Relaxed surfaces of Ti2CuSb3 (P-4m2)

Miller indices refer to the conventional cell with roughly a = 3.8 Å, c = 8.2 Å. A slab's termination, or an adsorbate's site, needn't be the most stable one. Unless it was free, the lattice is the bulk crystal's, which may come from another functional.

A (110) slab with Sb4 beyond the crystal's formula (Cu8Sb28Ti16), relaxed in PBEsol:
52
Lattice="8.1669 0 0 0 10.6043 0 0 0 27.9553" pbc="T T F"
Sb 1.99 3.133 7.753
Sb 8.127 5.223 8.64
Sb 0.034 10.474 8.765
Cu 7.918 2.549 8.864
Sb 5.583 1.426 9.739
Sb 5.268 6.692 9.832
Sb 2.99 9.212 9.824
Ti 2.14 1.272 9.996
Ti 2.162 6.55 10.024
Sb 3.281 3.956 10.086
Ti 5.983 9.344 10.134
Ti 6.113 4.071 10.263
Sb 0.044 7.959 11.235
Cu 0.003 0.013 11.309
Cu 0.121 5.304 11.268
Sb 0.107 2.661 11.485
Ti 6.051 6.603 12.526
Ti 6.078 1.303 12.615
Sb 3.061 6.659 12.614
Ti 2.196 9.318 12.615
Sb 3.128 1.342 12.651
Ti 2.207 4.015 12.69
Sb 5.143 9.269 12.697
Sb 5.145 3.952 12.783
Cu 0.031 7.947 13.851
Sb 0.043 0 13.978
Sb 0.018 5.302 13.978
Cu 0.031 2.657 14.104
Sb 5.145 6.652 15.173
Ti 2.196 1.287 15.341
Sb 5.143 1.335 15.258
Sb 3.061 3.946 15.341
Ti 2.207 6.59 15.265
Sb 3.128 9.262 15.304
Ti 6.078 9.301 15.34
Ti 6.051 4.001 15.43
Sb 0.107 7.944 16.47
Cu 0.003 10.591 16.646
Sb 0.044 2.645 16.72
Cu 0.121 5.3 16.688
Ti 6.113 6.533 17.692
Ti 5.983 1.26 17.821
Ti 2.162 4.055 17.931
Sb 3.281 6.648 17.869
Ti 2.14 9.332 17.959
Sb 2.99 1.392 18.132
Sb 5.268 3.913 18.123
Sb 5.583 9.178 18.216
Cu 7.918 8.055 19.091
Sb 0.034 0.13 19.19
Sb 8.127 5.381 19.316
Sb 1.99 7.471 20.203

A (110) slab with Sb2 beyond the crystal's formula (Cu8Sb26Ti16), relaxed in PBEsol:
50
Lattice="8.1669 0 0 0 10.6043 0 0 0 25.3043" pbc="T T F"
Sb 0.008 2.617 7.424
Sb 8.159 7.987 7.424
Cu 0 0 7.566
Sb 2.757 1.189 8.43
Sb 5.41 9.416 8.43
Sb 5.272 4.091 8.458
Sb 2.895 6.513 8.458
Ti 6.021 1.46 8.828
Ti 2.201 3.848 8.794
Ti 5.966 6.757 8.794
Ti 2.146 9.145 8.828
Sb 0 5.302 9.914
Cu 0.024 2.653 9.983
Cu 8.143 7.951 9.983
Sb 0 0 10.181
Ti 2.162 1.371 11.283
Ti 6.005 3.927 11.252
Ti 2.162 6.677 11.252
Ti 6.005 9.233 11.283
Sb 5.095 1.295 11.382
Sb 3.041 4.011 11.363
Sb 5.126 6.593 11.363
Sb 3.072 9.309 11.382
Cu 0 5.302 12.515
Sb 8.163 2.651 12.652
Sb 0.004 7.953 12.652
Cu 0 0 12.789
Sb 3.041 1.291 13.941
Sb 5.095 4.007 13.922
Sb 3.072 6.598 13.922
Sb 5.126 9.313 13.941
Ti 2.162 3.931 14.021
Ti 6.005 6.673 14.021
Ti 6.005 1.375 14.052
Ti 2.162 9.23 14.052
Sb 0 5.302 15.123
Cu 0.024 2.649 15.321
Cu 8.143 7.955 15.321
Sb 0 0 15.39
Ti 2.201 1.454 16.51
Ti 6.021 3.842 16.477
Ti 2.146 6.762 16.477
Ti 5.966 9.15 16.51
Sb 5.272 1.211 16.846
Sb 2.895 9.393 16.846
Sb 2.757 4.114 16.874
Sb 5.41 6.491 16.874
Cu 0 5.302 17.738
Sb 0.008 2.685 17.88
Sb 8.159 7.919 17.88

A (110) slab with Sb4 beyond the crystal's formula (Cu8Sb28Ti16), relaxed in PBEsol:
52
Lattice="8.1669 0 0 0 10.6043 0 0 0 25.3043" pbc="T T F"
Sb 0 5.302 6.8
Sb 7.855 2.484 7.394
Sb 0.312 8.12 7.394
Cu 0 0 7.566
Sb 2.699 1.393 8.508
Sb 5.468 9.211 8.508
Sb 5.114 3.91 8.562
Ti 2.015 4.062 8.577
Ti 6.152 6.542 8.577
Sb 3.052 6.694 8.562
Ti 5.951 1.268 8.914
Ti 2.216 9.336 8.914
Cu 0.109 2.63 9.936
Cu 8.058 7.974 9.936
Sb 0 5.302 10.016
Sb 0 0 10.202
Ti 6.042 3.936 11.237
Sb 3.078 4.001 11.186
Sb 5.089 6.604 11.186
Ti 2.125 6.668 11.237
Ti 2.181 1.333 11.371
Ti 5.986 9.271 11.371
Sb 5.076 1.308 11.452
Sb 3.091 9.297 11.452
Cu 0 5.302 12.564
Cu 0 0 12.741
Sb 0.027 2.651 12.652
Sb 8.14 7.953 12.652
Ti 2.181 3.969 13.933
Sb 5.076 3.994 13.852
Sb 3.091 6.61 13.852
Ti 5.986 6.635 13.933
Sb 3.078 1.301 14.119
Ti 6.042 1.366 14.067
Ti 2.125 9.238 14.067
Sb 5.089 9.303 14.119
Sb 0 5.302 15.102
Sb 0 0 15.288
Cu 0.109 2.672 15.369
Cu 8.058 7.932 15.369
Ti 5.951 4.034 16.391
Ti 2.216 6.57 16.391
Ti 2.015 1.24 16.728
Sb 5.114 1.392 16.742
Sb 3.052 9.212 16.742
Ti 6.152 9.364 16.728
Sb 2.699 3.909 16.797
Sb 5.468 6.695 16.797
Cu 0 5.302 17.738
Sb 7.855 2.818 17.911
Sb 0.312 7.787 17.911
Sb 0 0 18.505

A (110) slab with Sb12Ti4 beyond the crystal's formula (Cu6Sb30Ti16), relaxed in PBEsol:
52
Lattice="9.7371 0 0 3.9628 8.8942 0 0 0 25.3043" pbc="T T F"
Sb 4.102 5.634 6.558
Sb 8.307 2.346 7.012
Sb 3.93 8.603 7.147
Sb 6.809 4.939 7.526
Sb 10.552 8.549 8.422
Sb 2.868 0.351 8.479
Sb 10.043 4.92 8.567
Ti 5.925 2.329 8.739
Ti 10.708 2.277 8.732
Sb 3.491 3.728 8.676
Ti 12.461 6.565 8.797
Ti 8.185 6.902 8.895
Cu 3.994 8.851 9.764
Sb 5.384 6.637 10.029
Sb 8.317 2.207 10.124
Cu 6.893 4.498 10.057
Ti 11.163 8.783 11.185
Ti 2.521 0.05 11.312
Sb 5.008 1.656 11.289
Sb 1.872 2.771 11.307
Ti 4.37 4.358 11.344
Ti 9.396 4.5 11.279
Sb 11.878 6.059 11.383
Sb 8.664 7.204 11.478
Cu 5.447 6.657 12.604
Sb 3.955 8.852 12.563
Cu 8.289 2.181 12.7
Sb 6.892 4.438 12.742
Sb 10.443 8.36 13.826
Sb 10.182 4.957 13.921
Sb 3.3 0.546 14.015
Ti 1.091 2.229 13.96
Ti 5.779 2.165 13.993
Sb 3.557 3.865 13.997
Ti 12.615 6.59 14.026
Ti 7.984 6.719 14.119
Sb 5.412 6.642 15.18
Cu 13.636 8.875 15.247
Sb 8.334 2.23 15.276
Cu 6.877 4.401 15.54
Ti 10.914 8.674 16.409
Ti 9.482 4.63 16.508
Sb 2.024 2.776 16.629
Ti 4.375 4.487 16.572
Ti 6.274 8.877 16.565
Sb 11.969 6.169 16.737
Sb 5.362 1.97 16.825
Sb 8.446 7.182 16.882
Sb 9.305 0.238 17.778
Sb 7.129 4.358 18.157
Sb 5.289 6.708 18.292
Sb 9.771 2.993 18.746

A (110) slab with Sb12Ti4 beyond the crystal's formula (Cu6Sb30Ti16), relaxed in PBEsol:
52
Lattice="8.1669 0 0 0 10.6043 0 0 0 25.3043" pbc="T T F"
Sb 6.54 7.869 6.569
Sb 0.072 2.696 6.95
Sb 7.94 10.366 7.233
Sb 0.145 5.647 7.438
Sb 5.227 1.324 8.487
Sb 2.678 9.312 8.469
Sb 3.008 4.022 8.589
Ti 6.165 3.958 8.636
Ti 2.107 1.376 8.661
Sb 5.073 6.538 8.745
Ti 2.194 6.663 8.921
Ti 5.854 9.276 8.881
Cu 0.035 10.556 9.814
Sb 0.016 2.625 10.045
Cu 8.112 5.319 10.003
Sb 8.104 7.951 10.108
Sb 3.107 1.34 11.221
Ti 6.027 1.281 11.202
Sb 5.116 3.961 11.24
Ti 2.135 3.996 11.255
Ti 2.159 9.288 11.301
Ti 6.006 6.62 11.419
Sb 3.038 6.645 11.464
Sb 5.058 9.247 11.451
Cu 8.134 2.643 12.636
Sb 0.001 10.592 12.6
Sb 8.166 5.29 12.704
Cu 0.032 7.945 12.668
Sb 5.128 1.343 13.84
Ti 2.161 1.318 13.885
Sb 3.109 3.945 13.853
Ti 6.008 3.986 14.003
Ti 6.032 9.298 14.05
Ti 2.14 6.583 14.103
Sb 5.06 6.643 14.083
Sb 3.051 9.263 14.064
Sb 0.063 2.649 15.196
Cu 0.055 0.016 15.301
Sb 8.151 7.927 15.26
Cu 8.132 5.253 15.49
Ti 5.973 1.36 16.383
Ti 2.313 3.974 16.423
Sb 3.094 1.236 16.559
Ti 6.06 6.678 16.644
Ti 2.002 9.26 16.668
Sb 5.159 9.324 16.715
Sb 5.489 4.01 16.835
Sb 2.94 6.626 16.817
Sb 8.022 0.345 17.866
Sb 0.227 5.064 18.071
Sb 8.095 7.998 18.355
Sb 1.627 2.567 18.735

A (110) slab with Cu10Sb10 beyond the crystal's formula (Cu16Sb28Ti12), relaxed in PBEsol:
56
Lattice="8.1669 0 0 0 10.6043 0 0 0 25.3043" pbc="T T F"
Sb 4.973 3.831 7.204
Sb 3.173 6.826 7.227
Sb 2.581 1.901 7.325
Sb 5.572 8.749 7.366
Cu 2.298 4.434 7.771
Cu 5.853 6.217 7.797
Cu 6.353 1.817 8.034
Cu 1.821 8.852 8.074
Sb 8.151 0.013 8.546
Cu 0.409 2.762 8.501
Cu 7.772 7.875 8.482
Sb 8.162 5.317 8.596
Ti 6.082 3.975 9.888
Ti 2.082 6.641 9.917
Ti 2.163 1.232 10.029
Sb 5.006 1.341 10.104
Sb 3.216 3.966 10.112
Sb 4.927 6.625 10.143
Sb 3.198 9.258 10.125
Ti 6.006 9.342 10.087
Cu 8.158 0.004 11.242
Sb 0.025 2.633 11.252
Cu 0.013 5.299 11.267
Sb 8.156 7.972 11.27
Sb 5.133 3.992 12.571
Ti 2.07 9.301 12.629
Sb 3.087 1.326 12.652
Ti 6.104 1.326 12.652
Ti 2.07 3.954 12.675
Sb 3 6.628 12.652
Ti 6.111 6.628 12.652
Sb 5.133 9.264 12.733
Sb 8.156 5.283 14.034
Cu 0.013 7.957 14.038
Sb 0.025 0.018 14.052
Cu 8.158 2.647 14.063
Sb 5.006 1.311 15.2
Ti 6.006 3.913 15.218
Sb 3.198 3.997 15.179
Sb 4.927 6.63 15.162
Sb 3.216 9.289 15.192
Ti 2.163 1.419 15.275
Ti 2.082 6.615 15.387
Ti 6.082 9.281 15.417
Sb 8.162 7.938 16.708
Sb 8.151 2.638 16.758
Cu 7.772 5.381 16.823
Cu 0.409 10.493 16.803
Cu 1.821 4.404 17.23
Cu 6.353 0.834 17.27
Cu 5.853 7.038 17.507
Cu 2.298 8.822 17.534
Sb 5.572 4.506 17.938
Sb 2.581 0.75 17.979
Sb 3.173 6.429 18.078
Sb 4.973 9.425 18.1

A (110) slab with Cu2Sb10 beyond the crystal's formula (Cu8Sb28Ti12), relaxed in PBEsol:
48
Lattice="5.3021 0 0 0 16.3339 0 0 0 25.3043" pbc="T T F"
Sb 2.659 1.448 7.403
Sb 5.27 2.617 7.439
Sb 0.032 5.55 7.439
Sb 2.643 6.719 7.403
Sb 5.201 8.493 8.622
Sb 0.101 16.008 8.622
Cu 2.552 8.807 8.793
Cu 2.75 15.694 8.793
Sb 1.462 11.034 9.803
Sb 3.84 13.467 9.803
Ti 3.966 2.037 9.995
Ti 1.336 6.129 9.995
Sb 1.335 3.191 10.052
Sb 3.968 4.976 10.052
Ti 4.104 10.55 10.158
Ti 1.198 13.951 10.158
Cu 0.008 8.201 11.189
Cu 5.295 16.3 11.189
Sb 2.677 8.224 11.421
Sb 2.626 16.277 11.421
Ti 1.326 2.077 12.652
Sb 3.977 3.07 12.652
Sb 1.326 5.097 12.652
Ti 3.977 6.089 12.652
Ti 1.326 10.348 12.652
Sb 3.977 11.322 12.652
Sb 1.326 13.179 12.652
Ti 3.977 14.153 12.652
Sb 5.277 8.224 13.883
Sb 0.025 16.277 13.883
Cu 2.643 8.201 14.116
Cu 2.659 16.3 14.116
Ti 3.849 10.55 15.146
Ti 1.453 13.951 15.146
Ti 3.987 2.037 15.309
Sb 1.316 3.191 15.252
Sb 3.986 4.976 15.252
Ti 1.315 6.129 15.309
Sb 1.189 11.034 15.501
Sb 4.113 13.467 15.501
Cu 0.099 8.807 16.512
Cu 5.203 15.694 16.512
Sb 2.752 8.493 16.682
Sb 2.55 16.008 16.682
Sb 5.294 1.448 17.902
Sb 2.683 2.617 17.866
Sb 2.619 5.55 17.866
Sb 0.008 6.719 17.902

A (110) slab with CuSb11 beyond the crystal's formula (Cu8Sb32Ti14), relaxed in PBEsol:
54
Lattice="8.1669 0 0 0 10.6043 0 0 0 30.6064" pbc="T T F"
Sb 2.905 2.264 8.127
Sb 0.686 9.703 9.136
Sb 4.837 1.025 9.811
Sb 2.441 4.355 10.048
Sb 3.357 9.126 10.065
Sb 5.846 4.563 10.247
Ti 1.998 1.185 10.413
Cu 0.063 5.131 11.121
Sb 0.257 7.7 11.302
Sb 7.949 2.517 11.399
Cu 7.836 10.448 11.378
Sb 5.537 9.165 12.421
Sb 3.162 6.545 12.514
Ti 6.048 6.463 12.483
Ti 2.029 3.873 12.69
Ti 2.149 9.236 12.66
Ti 5.905 1.254 12.807
Sb 4.861 3.86 12.783
Sb 3.044 1.268 12.865
Cu 7.993 7.992 13.847
Sb 8.112 5.285 13.912
Sb 8.16 0.01 14.047
Cu 8.083 2.629 14.009
Ti 2.087 6.638 15.118
Sb 5.073 6.624 15.143
Sb 2.972 3.977 15.303
Ti 6.021 3.977 15.303
Sb 3.105 9.279 15.303
Ti 5.976 9.279 15.303
Ti 2.087 1.315 15.488
Sb 5.073 1.329 15.464
Cu 8.083 5.325 16.597
Sb 8.16 7.944 16.56
Sb 8.112 2.668 16.695
Cu 7.993 10.565 16.76
Sb 3.044 6.685 17.741
Sb 4.861 4.094 17.823
Ti 5.905 6.699 17.799
Ti 2.029 4.08 17.916
Ti 2.149 9.322 17.946
Sb 3.162 1.408 18.092
Ti 6.048 1.49 18.123
Sb 5.537 9.392 18.186
Sb 7.949 5.436 19.208
Cu 7.836 8.11 19.229
Sb 0.257 0.253 19.305
Cu 0.063 2.822 19.485
Ti 1.998 6.768 20.194
Sb 5.846 3.39 20.36
Sb 3.357 9.431 20.542
Sb 2.441 3.598 20.558
Sb 4.837 6.928 20.795
Sb 0.686 8.854 21.471
Sb 2.905 5.689 22.479

A (110) slab with CuSb11 beyond the crystal's formula (Cu8Sb32Ti14), relaxed in PBEsol:
54
Lattice="9.7371 0 0 3.9628 8.8942 0 0 0 27.9553" pbc="T T F"
Sb 6.958 7.339 7.691
Sb 10.715 6.803 8.017
Sb 4.033 2.287 8.059
Sb 4.132 8.611 8.485
Sb 7.121 4.522 8.624
Cu 5.033 6.193 8.853
Sb 10.174 4.618 9.796
Sb 2.861 0.512 9.93
Sb 3.655 4.336 9.91
Sb 10.319 8.773 9.934
Ti 8.272 6.815 10.121
Ti 5.857 2.551 10.162
Ti 12.528 6.898 10.213
Cu 0.272 0.195 11.107
Sb 8.459 2.349 11.294
Cu 7.114 4.664 11.266
Sb 5.557 6.793 11.493
Ti 7.458 0.045 12.544
Sb 1.963 2.885 12.563
Ti 4.502 4.454 12.614
Ti 9.567 4.685 12.592
Ti 2.684 0.194 12.712
Sb 5.148 1.729 12.71
Sb 8.826 7.368 12.72
Sb 12.04 6.209 12.783
Cu 8.461 2.338 13.878
Sb 0.178 0.116 13.978
Sb 7.026 4.561 13.978
Cu 5.579 6.777 14.077
Ti 1.269 2.372 15.244
Sb 3.674 3.999 15.245
Sb 10.322 5.063 15.235
Sb 10.571 8.471 15.173
Ti 5.901 2.3 15.341
Sb 3.434 0.619 15.392
Ti 3.076 6.794 15.411
Ti 8.173 6.832 15.363
Sb 8.466 2.312 16.462
Cu 7.156 4.6 16.689
Sb 5.588 6.771 16.662
Cu 0.288 0.169 16.848
Ti 11.4 8.636 17.742
Ti 4.714 4.312 17.794
Ti 9.592 4.782 17.834
Sb 5.449 1.574 18.045
Sb 1.632 2.405 18.025
Sb 12.213 5.855 18.022
Sb 8.359 7.414 18.159
Cu 7.706 2.077 19.102
Sb 7.029 4.665 19.332
Sb 9.548 0.27 19.47
Sb 3.73 2.753 19.896
Sb 10.575 7.019 19.938
Sb 9.536 3.369 20.265
